Relaxed structures from a DFT study of one added water molecule (whole or as two hydroxyls) in amorphous In-Ga-Zn oxide (In:Ga:Zn = 3:1:2)

They can include metastable forms and reference structures, such as a clean host or a free molecule. Learned potentials proposed many of the starting structures, and made any amorphous part.

A periodic cell (Ga12In36O96Zn24), relaxed in r2SCAN:
168
Lattice="13.0442 0 0 0 13.0442 0 0 0 13.0442" pbc="T T T"
O 11.936 10.092 0.135
O 9.027 9.563 0.309
O 6.017 1.44 0.388
O 3.475 0.015 0.456
O 8.936 1.725 0.596
In 2.411 11.188 0.749
Ga 12.232 1.337 0.839
O 1.289 7.849 0.807
O 0.999 1.509 0.89
O 9.704 4.27 0.901
In 7.677 0.148 1.015
O 6.375 4.423 1.074
O 8.242 6.704 1.141
In 10.383 11.188 1.209
O 3.733 5.632 1.321
O 6.189 8.824 1.448
O 11.829 12.711 1.402
Ga 8.055 8.504 1.47
O 4.362 11.045 1.646
In 10.332 6.124 1.662
Zn 5.281 6.99 1.697
O 3.687 2.512 1.893
Ga 9.671 2.731 1.936
In 12.915 9.085 1.857
In 4.752 0.716 2.099
O 11.481 2.404 2.188
Zn 4.648 4.09 2.229
O 8.734 11.885 2.214
O 1.165 10.802 2.324
In 2.23 6.779 2.368
O 11.25 7.835 2.448
In 2.004 1.773 2.774
In 7.495 4.925 2.827
O 12.092 5.337 2.766
O 11.455 10.411 2.922
O 6.627 0.374 2.984
O 3.915 7.897 3.028
In 4.828 9.755 3.104
O 8.553 8.896 3.17
In 12.662 12.078 3.235
O 8.591 2.975 3.337
Ga 12.196 3.644 3.373
O 6.2 6.543 3.448
O 0.9 8.043 3.534
O 0.944 3.339 3.593
O 9.278 5.643 3.623
O 5.942 3.664 3.71
O 1.051 0.339 3.998
O 3.686 0.638 3.954
Zn 10.3 9.242 3.985
In 7.851 11.604 4.023
O 2.814 5.484 4.054
In 12.286 6.882 4.165
O 6.355 10.22 4.411
Zn 2.592 12.116 4.415
In 7.227 1.882 4.487
In 7.184 8.079 4.48
O 3.46 10.387 4.539
O 11.453 12.948 4.698
Zn 1.858 9.237 4.751
Zn 9.639 4.266 4.927
O 11.359 3.278 4.979
In 4.085 6.887 5.021
Ga 1.686 4.251 5.055
Zn 4.85 3.965 5.225
O 9.273 10.539 5.289
O 8.161 0.131 5.406
O 11.463 8.411 5.363
In 12.525 1.425 5.642
O 0.431 5.689 5.59
O 3.135 3.229 5.66
O 0.972 10.707 5.784
O 5.447 8.241 5.912
O 5.719 2.151 6.029
O 8.381 3.19 6.02
In 3.81 1.257 6.095
O 2.667 8.048 6.052
O 8.093 7.725 6.269
In 4.612 10.232 6.344
In 10.336 12.175 6.251
O 0.598 3.113 6.357
O 3.382 12.225 6.44
O 5.043 5.483 6.493
Zn 12.558 9.688 6.565
O 10.651 5.627 6.745
Zn 12.313 4.547 6.808
Zn 1.236 7.027 6.832
O 0.807 0.475 7.052
Zn 10.939 7.54 7.085
In 8.296 9.708 7.062
Ga 1.632 11.867 7.084
O 11.027 0.962 7.238
Zn 9.505 2.087 7.231
Zn 7.473 12.672 7.177
O 6.393 11.05 7.258
In 6.824 3.316 7.43
In 6.425 7.028 7.462
O 11.848 11.226 7.594
O 12.844 8.076 7.676
O 9.091 11.568 7.896
O 7.694 1.399 8.024
O 7.743 5.284 8.11
O 3.419 1.54 8.196
In 1.448 2.509 8.186
Ga 9.604 5.195 8.201
O 9.889 8.754 8.179
Zn 4.045 5.23 8.27
O 2.367 6.402 8.301
O 4.124 9.733 8.383
Zn 12.424 13.013 8.548
O 10.005 3.454 8.554
O 13.019 4.273 8.735
Zn 3.349 8.014 8.743
O 7.225 8.685 8.721
O 1.725 11.715 8.935
O 5.607 3.951 8.995
O 5.034 6.866 9.112
In 10.594 10.541 9.177
Zn 3.069 0.038 9.346
O 2.73 3.919 9.265
In 5.872 10.498 9.326
O 0.081 1.532 9.508
O 10.043 6.443 9.553
Ga 8.732 7.898 9.636
Zn 0.11 8.287 9.56
In 11.667 2.926 9.69
In 1.399 5.432 9.9
In 7.651 0.81 9.979
Zn 7.005 4.981 9.992
In 4.246 2.739 10.088
O 7.354 11.833 10.087
O 1.961 8.629 10.211
O 4.357 11.781 10.361
O 11.43 12.213 10.36
O 12.015 9.544 10.493
In 2.6 10.572 10.51
O 12.887 6.62 10.598
O 9.433 1.54 10.657
O 9.284 9.403 10.659
O 5.93 1.573 10.758
O 7.629 6.716 10.753
Zn 5.835 7.569 10.775
O 3.135 1.17 10.99
Ga 11.22 5.981 10.98
O 11.06 4.189 11.198
O 6.182 9.463 11.246
Ga 10.492 0.266 11.52
Zn 12.688 11.104 11.548
O 2.607 6.078 11.555
O 7.574 3.992 11.674
In 8.002 10.716 11.749
In 4.939 0.126 11.925
O 4.645 3.83 11.926
O 1.389 11.783 11.962
In 9.522 3.159 12.132
Zn 2.05 7.887 12.09
In 10.729 8.79 12.11
O 11.474 1.633 12.256
Zn 1.95 0.837 12.434
O 3.24 9.693 12.442
Ga 4.029 5.472 12.504
O 5.438 6.711 12.544
O 10.704 6.812 12.543
O 9.412 12.171 12.498
Ga 6.2 3.162 12.726
Zn 7.35 5.895 12.671
O 6.47 11.812 12.86
In 5.234 10.013 13.028

A periodic cell (Ga12H2In36O97Zn24), relaxed in r2SCAN:
171
Lattice="13.0442 0 0 0 13.0442 0 0 0 13.0442" pbc="T T T"
O 11.97 10.028 0.088
O 6.033 1.382 0.342
O 9.069 9.522 0.303
O 3.476 0.056 0.382
O 9.029 1.658 0.503
In 2.356 11.323 0.611
Ga 12.428 1.308 0.847
O 9.696 4.246 0.816
O 1.251 7.753 0.811
In 7.716 0.134 0.984
O 6.396 4.339 1.012
O 1.133 1.636 1.119
O 8.234 6.683 1.103
In 10.457 11.171 1.177
O 3.725 5.548 1.333
Ga 8.016 8.49 1.423
O 6.153 8.846 1.381
O 11.936 12.695 1.356
In 10.318 6.108 1.639
O 4.378 11.164 1.624
O 3.687 2.394 1.725
Zn 5.267 6.989 1.661
Ga 9.702 2.697 1.85
In 12.954 9.073 1.844
In 4.748 0.456 2.051
O 11.514 2.414 2.061
Zn 4.696 3.97 2.125
O 1.197 10.839 2.24
O 8.829 11.915 2.19
In 2.233 6.75 2.367
O 11.258 7.821 2.428
O 12.064 5.33 2.744
In 7.476 4.898 2.776
O 6.645 0.31 2.934
O 11.51 10.4 2.9
O 3.917 7.887 2.998
In 4.781 9.78 3.033
In 2.156 1.848 3.068
O 8.559 8.863 3.116
In 12.711 12.084 3.222
O 8.6 2.888 3.253
Ga 12.201 3.616 3.294
O 6.207 6.525 3.39
O 0.945 3.442 3.525
O 5.938 3.618 3.646
O 9.281 5.54 3.568
O 0.91 8.052 3.55
O 3.728 0.524 3.915
Zn 10.319 9.207 3.927
In 7.865 11.548 3.946
O 1.046 0.363 4.108
O 2.763 5.528 4.094
In 12.295 6.863 4.161
O 6.354 10.179 4.316
In 7.217 1.825 4.424
In 7.15 8.089 4.418
O 3.455 10.341 4.534
Zn 2.548 12.063 4.48
O 11.445 12.916 4.659
Zn 9.643 4.079 4.779
Zn 1.832 9.233 4.798
O 11.365 3.151 4.869
Ga 1.635 4.273 5.042
In 4.043 6.911 5.02
Zn 4.801 3.933 5.148
O 3.082 3.012 5.195
O 9.265 10.489 5.228
O 11.474 8.402 5.347
O 8.13 0.074 5.36
In 12.52 1.409 5.605
O 0.402 5.696 5.646
O 5.419 8.24 5.908
O 1.028 10.753 5.852
O 5.725 2.165 5.965
O 8.416 3.115 5.986
In 3.861 1.204 6.095
O 2.672 8.08 6.118
O 8.054 7.699 6.203
In 10.314 12.126 6.186
O 0.627 3.147 6.344
O 4.93 5.434 6.432
In 4.523 10.184 6.395
O 3.38 12.189 6.435
Zn 12.592 9.706 6.556
O 10.759 5.584 6.83
Zn 1.239 7.023 6.871
Zn 12.41 4.539 7.03
In 8.282 9.662 7.003
O 0.741 0.496 7.085
Zn 10.996 7.537 7.082
Zn 7.43 12.596 7.12
O 11.015 0.931 7.209
Zn 9.482 1.994 7.225
Ga 1.672 11.941 7.194
O 6.339 10.983 7.255
In 6.849 3.271 7.385
In 6.382 7.02 7.415
O 11.789 11.199 7.546
O 12.853 8.101 7.675
O 9.058 11.523 7.828
O 7.673 1.318 7.981
O 7.665 5.329 7.981
O 3.421 1.568 8.096
In 1.491 2.431 8.134
Ga 9.508 5.271 8.107
O 9.854 8.705 8.138
Zn 4.013 5.193 8.243
O 2.299 6.35 8.355
O 4.077 9.705 8.491
Zn 12.304 13.02 8.5
O 9.601 3.479 8.582
O 7.203 8.654 8.683
Zn 3.32 7.925 8.81
O 5.636 3.88 8.944
O 0.024 3.981 8.895
O 1.635 11.71 9.014
O 5.029 6.811 9.097
In 10.562 10.486 9.131
O 2.804 3.901 9.191
H 10.095 3.38 9.413
In 5.929 10.427 9.359
O 9.976 6.416 9.519
O 0.36 1.28 9.636
Ga 8.689 7.877 9.62
Zn 0.135 8.196 9.573
In 7.662 0.731 9.938
In 4.238 2.56 9.887
Zn 6.938 4.987 9.906
In 1.479 5.3 10.053
O 7.439 11.756 10.071
O 1.951 8.598 10.232
In 2.747 10.5 10.328
O 11.431 12.189 10.274
Zn 1.724 0.139 10.42
O 11.967 9.451 10.439
O 12.845 6.483 10.495
O 9.282 9.348 10.643
O 5.937 1.525 10.695
O 9.411 1.486 10.691
In 12.534 2.835 10.659
O 7.601 6.658 10.713
O 4.532 11.5 10.673
Zn 5.808 7.508 10.797
Ga 11.171 5.902 10.89
O 10.881 4.074 10.959
O 3.106 1.29 11.151
O 6.268 9.358 11.274
Zn 12.696 10.964 11.441
Ga 10.532 0.233 11.482
O 2.727 6.188 11.541
O 7.476 3.966 11.596
O 1.063 3.74 11.731
O 1.383 11.692 11.744
In 8.046 10.67 11.77
In 4.935 0.102 11.866
O 4.515 3.702 11.949
In 9.367 3.161 12.062
Zn 2.139 7.949 12.146
In 10.73 8.714 12.096
O 11.712 1.522 12.18
H 0.779 4.235 12.509
Ga 4.033 5.406 12.509
O 10.703 6.717 12.482
O 3.198 9.678 12.504
O 9.518 12.109 12.468
Zn 7.341 5.843 12.646
O 5.454 6.629 12.562
Ga 6.133 3.093 12.65
In 5.204 10.082 12.936
O 6.553 11.788 12.862
Zn 2.654 1.895 12.989

A periodic cell (Ga12H2In36O97Zn24), relaxed in HSE06:
171
Lattice="13.0442 0 0 0 13.0442 0 0 0 13.0442" pbc="T T T"
O 11.946 10.022 0.089
O 6.021 1.392 0.321
O 9.057 9.527 0.297
O 3.482 0.049 0.389
O 9.011 1.66 0.508
In 2.37 11.312 0.6
Ga 12.396 1.304 0.833
O 9.706 4.24 0.802
O 1.273 7.769 0.824
In 7.693 0.145 0.988
O 6.39 4.343 1.029
O 1.107 1.616 1.091
O 8.261 6.692 1.084
In 10.438 11.172 1.172
O 3.735 5.574 1.334
Ga 8.025 8.488 1.427
O 6.164 8.851 1.378
O 11.895 12.706 1.369
In 10.321 6.094 1.649
O 4.374 11.153 1.628
O 3.659 2.404 1.718
Zn 5.284 6.996 1.665
Ga 9.694 2.703 1.845
In 12.949 9.07 1.832
In 4.735 0.488 2.046
O 11.51 2.431 2.039
Zn 4.677 3.979 2.134
O 1.171 10.84 2.191
O 8.798 11.907 2.174
In 2.259 6.781 2.373
O 11.285 7.796 2.424
In 7.463 4.889 2.784
O 12.067 5.32 2.769
O 6.619 0.335 2.912
O 11.499 10.395 2.879
In 2.107 1.809 3.009
O 3.936 7.901 3.021
In 4.785 9.79 3.041
O 8.577 8.829 3.12
O 8.583 2.857 3.245
In 12.697 12.072 3.202
Ga 12.216 3.604 3.289
O 6.241 6.536 3.376
O 0.959 3.411 3.54
O 9.28 5.486 3.537
O 0.923 8.069 3.543
O 5.928 3.628 3.655
O 3.704 0.582 3.902
Zn 10.333 9.193 3.929
In 7.883 11.543 3.946
O 1.037 0.334 4.076
O 2.759 5.548 4.087
In 12.332 6.866 4.152
O 6.379 10.174 4.279
In 7.196 1.818 4.42
In 7.145 8.1 4.413
Zn 2.573 12.092 4.493
O 3.482 10.364 4.552
O 11.467 12.876 4.68
O 11.364 3.106 4.838
Zn 9.636 4.02 4.752
Zn 1.851 9.251 4.8
Ga 1.642 4.27 5.046
In 4.024 6.927 5.038
Zn 4.816 3.96 5.172
O 9.266 10.49 5.232
O 8.087 0.068 5.336
O 3.096 3.08 5.311
O 11.5 8.385 5.342
In 12.506 1.391 5.613
O 0.417 5.686 5.648
O 5.41 8.254 5.902
O 1.053 10.748 5.882
O 5.727 2.17 5.971
O 8.41 3.094 5.99
In 3.853 1.246 6.11
O 2.658 8.079 6.116
O 8.029 7.717 6.199
In 10.338 12.091 6.198
O 0.599 3.127 6.346
O 4.937 5.479 6.435
In 4.532 10.189 6.408
O 3.387 12.232 6.425
Zn 12.622 9.701 6.582
O 10.769 5.585 6.858
Zn 1.242 7.017 6.887
Zn 12.417 4.539 7.04
In 8.286 9.655 7.01
O 0.729 0.491 7.086
Zn 11.013 7.536 7.081
Zn 7.445 12.584 7.109
O 11.002 0.906 7.199
Zn 9.478 1.983 7.245
Ga 1.691 11.96 7.197
O 6.34 10.976 7.257
In 6.862 3.251 7.391
In 6.378 7.029 7.409
O 11.785 11.181 7.56
O 12.86 8.097 7.691
O 9.065 11.503 7.818
O 7.673 1.305 7.992
O 7.665 5.326 7.974
O 3.392 1.571 8.106
In 1.48 2.441 8.132
Ga 9.505 5.272 8.114
O 9.853 8.7 8.139
Zn 4.02 5.202 8.25
O 2.303 6.355 8.373
O 4.09 9.713 8.485
Zn 12.299 13.018 8.501
O 9.613 3.481 8.586
O 7.207 8.653 8.683
Zn 3.328 7.93 8.828
O 5.644 3.86 8.932
O 0.041 3.977 8.905
O 1.663 11.718 9.011
O 5.041 6.82 9.093
In 10.565 10.468 9.135
O 2.812 3.905 9.196
H 10.093 3.396 9.423
In 5.93 10.435 9.36
O 9.969 6.411 9.528
O 0.353 1.291 9.636
Ga 8.69 7.877 9.619
Zn 0.139 8.188 9.595
In 7.64 0.723 9.942
In 4.23 2.555 9.879
Zn 6.937 4.981 9.9
In 1.49 5.296 10.059
O 7.442 11.752 10.066
O 1.962 8.62 10.24
In 2.756 10.512 10.329
O 11.418 12.18 10.269
Zn 1.721 0.142 10.413
O 11.956 9.442 10.447
O 12.847 6.459 10.484
O 9.278 9.347 10.644
O 5.908 1.495 10.662
O 9.377 1.474 10.704
In 12.534 2.841 10.66
O 7.604 6.655 10.704
O 4.53 11.516 10.653
Zn 5.829 7.522 10.797
Ga 11.171 5.895 10.892
O 10.873 4.063 10.955
O 3.104 1.293 11.154
O 6.264 9.38 11.275
Ga 10.516 0.226 11.467
Zn 12.688 10.957 11.451
O 7.476 3.959 11.606
O 2.726 6.186 11.55
O 1.039 3.751 11.737
O 1.387 11.677 11.74
In 8.046 10.677 11.765
In 4.922 0.104 11.86
O 4.524 3.717 11.95
In 9.361 3.151 12.061
In 10.713 8.715 12.099
O 11.701 1.511 12.162
Zn 2.159 7.957 12.152
H 0.754 4.253 12.504
Ga 4.042 5.418 12.512
O 10.725 6.725 12.477
O 3.228 9.69 12.501
O 9.521 12.099 12.46
Zn 7.352 5.852 12.641
O 5.464 6.629 12.554
Ga 6.128 3.113 12.666
O 6.551 11.8 12.852
Zn 2.649 1.893 12.983
In 5.223 10.09 12.951

A periodic cell (Ga12In36O96Zn24), relaxed in r2SCAN:
168
Lattice="13.0442 0 0 0 13.0442 0 0 0 13.0442" pbc="T T T"
O 11.962 10.075 0.102
O 6.043 1.395 0.334
O 9.053 9.565 0.312
O 3.514 0.038 0.368
O 9.017 1.694 0.526
In 2.354 11.325 0.607
Ga 12.41 1.377 0.782
O 1.267 7.809 0.811
O 9.632 4.286 0.891
In 7.723 0.146 0.983
O 6.395 4.381 0.998
O 1.128 1.659 1.104
O 8.215 6.72 1.108
In 10.45 11.217 1.184
O 3.734 5.569 1.323
O 11.921 12.754 1.331
Ga 8.007 8.524 1.427
O 6.138 8.849 1.374
O 4.366 11.153 1.622
O 3.7 2.389 1.724
In 10.306 6.147 1.661
Zn 5.263 6.991 1.665
Ga 9.704 2.712 1.884
In 12.957 9.114 1.853
In 4.762 0.454 2.06
O 11.516 2.434 2.085
Zn 4.697 3.984 2.114
O 1.19 10.884 2.24
O 8.824 11.937 2.21
In 2.237 6.777 2.36
O 11.252 7.869 2.444
In 7.491 4.902 2.769
O 12.035 5.363 2.762
O 6.653 0.324 2.946
O 11.51 10.448 2.903
O 3.923 7.899 3.003
In 4.793 9.784 3.034
In 2.155 1.867 3.066
O 8.541 8.909 3.123
In 12.698 12.151 3.187
O 8.619 2.924 3.294
Ga 12.196 3.65 3.304
O 6.2 6.528 3.406
O 0.945 3.471 3.502
O 5.947 3.617 3.622
O 9.252 5.612 3.603
O 0.921 8.086 3.551
O 3.718 0.524 3.903
Zn 10.32 9.246 3.924
In 7.859 11.558 3.965
O 1.043 0.388 4.112
O 2.793 5.545 4.084
In 12.295 6.907 4.151
In 7.244 1.841 4.441
In 7.175 8.075 4.433
O 6.341 10.192 4.352
O 3.47 10.36 4.537
Zn 2.542 12.073 4.485
O 11.441 12.952 4.658
Zn 9.645 4.185 4.848
Zn 1.862 9.24 4.817
O 11.391 3.24 4.927
Ga 1.664 4.289 5.011
In 4.092 6.907 5.017
O 3.107 3.022 5.143
Zn 4.83 3.937 5.134
O 9.268 10.503 5.245
O 8.144 0.083 5.379
O 11.475 8.437 5.35
In 12.544 1.418 5.607
O 0.412 5.713 5.591
O 5.457 8.228 5.928
O 1.068 10.755 5.894
O 5.733 2.17 5.968
O 8.412 3.144 5.994
In 3.854 1.233 6.093
O 2.704 8.066 6.113
O 8.088 7.691 6.218
In 10.311 12.156 6.188
O 0.671 3.15 6.313
O 4.998 5.415 6.444
In 4.594 10.213 6.358
O 3.415 12.22 6.441
Zn 12.601 9.713 6.55
Zn 12.341 4.521 6.828
O 10.704 5.609 6.785
Zn 1.236 7.028 6.826
In 8.296 9.666 7.023
O 0.783 0.514 7.076
Zn 10.97 7.533 7.065
O 11.041 0.94 7.217
Zn 9.527 2.079 7.243
Ga 1.719 11.963 7.211
Zn 7.467 12.634 7.16
O 6.382 11.004 7.265
In 6.836 3.293 7.39
In 6.446 6.984 7.429
O 11.79 11.198 7.545
O 12.857 8.091 7.661
O 9.074 11.535 7.846
O 7.711 1.373 8.008
O 3.415 1.653 8.089
O 7.775 5.237 8.075
In 1.473 2.478 8.153
Ga 9.646 5.144 8.215
O 9.872 8.706 8.159
Zn 4.046 5.201 8.277
O 2.347 6.366 8.289
O 4.078 9.766 8.445
Zn 12.353 12.956 8.464
O 10.084 3.406 8.583
Zn 3.339 7.983 8.698
O 7.224 8.645 8.694
O 13.042 4.109 8.774
O 5.61 3.913 8.96
O 1.593 11.796 9.042
O 5.035 6.845 9.065
In 10.56 10.501 9.145
O 2.747 3.927 9.274
In 5.925 10.455 9.352
Zn 0.135 8.259 9.55
O 0.182 1.398 9.582
O 10.031 6.399 9.572
Ga 8.726 7.86 9.626
In 11.703 2.817 9.812
In 4.219 2.583 9.915
Zn 6.989 4.954 9.942
In 1.41 5.394 9.911
In 7.706 0.789 9.966
O 7.421 11.812 10.082
O 1.979 8.613 10.19
In 2.714 10.552 10.33
O 11.424 12.186 10.298
Zn 1.552 0.255 10.472
O 12.874 6.566 10.535
O 11.971 9.473 10.453
O 9.276 9.363 10.647
O 5.927 1.528 10.677
O 9.495 1.534 10.666
O 7.614 6.664 10.728
O 4.52 11.518 10.655
Zn 5.828 7.526 10.758
Ga 11.219 5.954 10.985
O 3.021 1.342 11.158
O 11.07 4.161 11.241
O 6.261 9.382 11.26
Ga 10.563 0.249 11.53
Zn 12.679 10.998 11.463
O 7.526 3.942 11.604
O 2.583 6.076 11.576
In 8.032 10.693 11.762
O 1.361 11.748 11.753
In 4.962 0.099 11.853
O 4.537 3.714 11.943
In 9.458 3.197 12.107
Zn 2.094 7.923 12.104
In 10.716 8.767 12.115
O 11.676 1.574 12.153
Ga 4.003 5.413 12.488
O 5.411 6.648 12.51
O 10.718 6.789 12.548
O 3.171 9.693 12.473
O 9.477 12.152 12.479
Ga 6.16 3.109 12.654
Zn 7.319 5.869 12.654
In 5.183 10.078 12.925
O 6.535 11.792 12.873
Zn 2.689 1.827 13.036

A periodic cell (Ga12In36O96Zn24), relaxed in HSE06:
168
Lattice="13.0442 0 0 0 13.0442 0 0 0 13.0442" pbc="T T T"
O 11.935 10.072 0.099
O 6.023 1.407 0.322
O 9.037 9.569 0.303
O 3.504 0.048 0.387
O 8.997 1.69 0.536
In 2.364 11.317 0.595
Ga 12.368 1.376 0.755
O 1.278 7.818 0.821
O 9.637 4.278 0.875
In 7.693 0.156 0.989
O 1.089 1.672 1.048
O 6.382 4.385 1.023
O 8.239 6.726 1.094
In 10.428 11.223 1.174
O 3.739 5.601 1.323
O 11.887 12.765 1.336
Ga 8.012 8.52 1.428
O 6.146 8.858 1.367
O 4.36 11.15 1.615
O 3.662 2.416 1.715
In 10.31 6.129 1.672
Zn 5.277 7.004 1.67
In 12.944 9.106 1.836
Ga 9.691 2.718 1.88
In 4.745 0.51 2.061
O 11.51 2.455 2.053
Zn 4.668 4.005 2.136
O 1.159 10.879 2.185
O 8.79 11.929 2.192
In 2.259 6.81 2.365
O 11.275 7.841 2.448
In 7.471 4.897 2.783
O 12.051 5.354 2.78
O 6.622 0.348 2.928
O 11.491 10.439 2.874
In 2.081 1.821 2.974
O 3.937 7.921 3.019
In 4.792 9.803 3.032
O 8.555 8.872 3.124
In 12.68 12.129 3.163
O 8.594 2.889 3.285
Ga 12.218 3.637 3.291
O 6.223 6.542 3.396
O 0.967 3.435 3.53
O 0.93 8.103 3.541
O 5.931 3.631 3.638
O 9.256 5.546 3.571
O 3.683 0.615 3.893
Zn 10.334 9.221 3.923
In 7.878 11.546 3.962
O 1.028 0.358 4.063
O 2.793 5.564 4.071
In 12.334 6.906 4.145
O 6.362 10.189 4.306
In 7.226 1.826 4.444
In 7.159 8.095 4.427
O 3.495 10.396 4.546
Zn 2.572 12.119 4.497
O 11.462 12.905 4.669
Zn 9.636 4.099 4.804
Zn 1.881 9.266 4.807
O 11.385 3.181 4.874
Ga 1.675 4.291 5.024
In 4.077 6.926 5.024
Zn 4.857 3.972 5.171
O 9.265 10.494 5.246
O 3.127 3.131 5.345
O 11.503 8.415 5.348
O 8.105 0.067 5.354
In 12.52 1.401 5.607
O 0.435 5.706 5.598
O 5.445 8.252 5.917
O 1.091 10.748 5.921
O 5.741 2.174 5.981
O 8.419 3.109 6.003
In 3.848 1.283 6.119
O 2.694 8.072 6.095
O 8.057 7.703 6.209
In 10.332 12.113 6.19
O 0.62 3.131 6.323
O 5.023 5.476 6.447
In 4.596 10.217 6.368
O 3.415 12.27 6.426
Zn 12.631 9.706 6.573
O 10.736 5.607 6.835
Zn 1.248 7.033 6.839
Zn 12.362 4.535 6.864
In 8.299 9.652 7.03
O 0.766 0.508 7.065
Zn 10.995 7.53 7.072
Zn 7.484 12.616 7.147
O 11.022 0.899 7.192
Ga 1.73 11.982 7.209
Zn 9.536 2.065 7.283
O 6.378 10.993 7.263
In 6.864 3.267 7.403
In 6.44 6.995 7.42
O 11.785 11.177 7.554
O 12.872 8.09 7.679
O 9.081 11.505 7.832
O 7.715 1.353 8.021
O 3.382 1.633 8.116
In 1.471 2.491 8.139
O 7.799 5.208 8.082
Ga 9.666 5.127 8.242
O 9.871 8.694 8.161
Zn 4.064 5.208 8.274
O 2.361 6.381 8.302
O 4.091 9.773 8.439
Zn 12.337 12.962 8.452
O 10.146 3.393 8.596
Zn 3.356 7.99 8.73
O 7.231 8.636 8.692
O 0.042 4.115 8.805
O 5.623 3.889 8.946
O 1.62 11.8 9.035
O 5.054 6.85 9.065
In 10.562 10.483 9.145
O 2.769 3.936 9.263
In 5.922 10.46 9.352
O 0.181 1.407 9.566
O 10.036 6.391 9.595
Ga 8.731 7.853 9.624
Zn 0.138 8.251 9.575
In 11.756 2.85 9.848
In 4.212 2.579 9.905
Zn 6.992 4.946 9.938
In 1.445 5.402 9.918
In 7.662 0.77 9.971
O 7.424 11.796 10.069
O 1.989 8.634 10.201
In 2.717 10.564 10.336
O 11.406 12.18 10.285
Zn 1.559 0.253 10.45
O 12.888 6.541 10.535
O 11.959 9.466 10.459
O 9.271 9.359 10.647
O 4.514 11.529 10.648
O 5.885 1.493 10.65
O 9.422 1.517 10.692
O 7.623 6.658 10.72
Zn 5.853 7.536 10.761
Ga 11.231 5.954 11.004
O 3.016 1.347 11.155
O 11.051 4.159 11.253
O 6.255 9.401 11.258
Ga 10.528 0.241 11.499
Zn 12.666 10.997 11.468
O 7.515 3.939 11.62
O 2.596 6.081 11.583
O 1.362 11.734 11.745
In 8.027 10.697 11.755
In 4.934 0.101 11.857
O 4.533 3.723 11.952
O 11.647 1.562 12.122
In 9.44 3.18 12.105
Zn 2.109 7.93 12.114
In 10.696 8.772 12.116
Ga 4.016 5.423 12.495
O 5.426 6.643 12.502
O 3.195 9.705 12.475
O 9.478 12.135 12.466
O 10.749 6.805 12.558
Ga 6.147 3.132 12.679
Zn 7.333 5.874 12.652
In 5.197 10.089 12.932
O 6.531 11.809 12.856
Zn 2.684 1.845 13.016
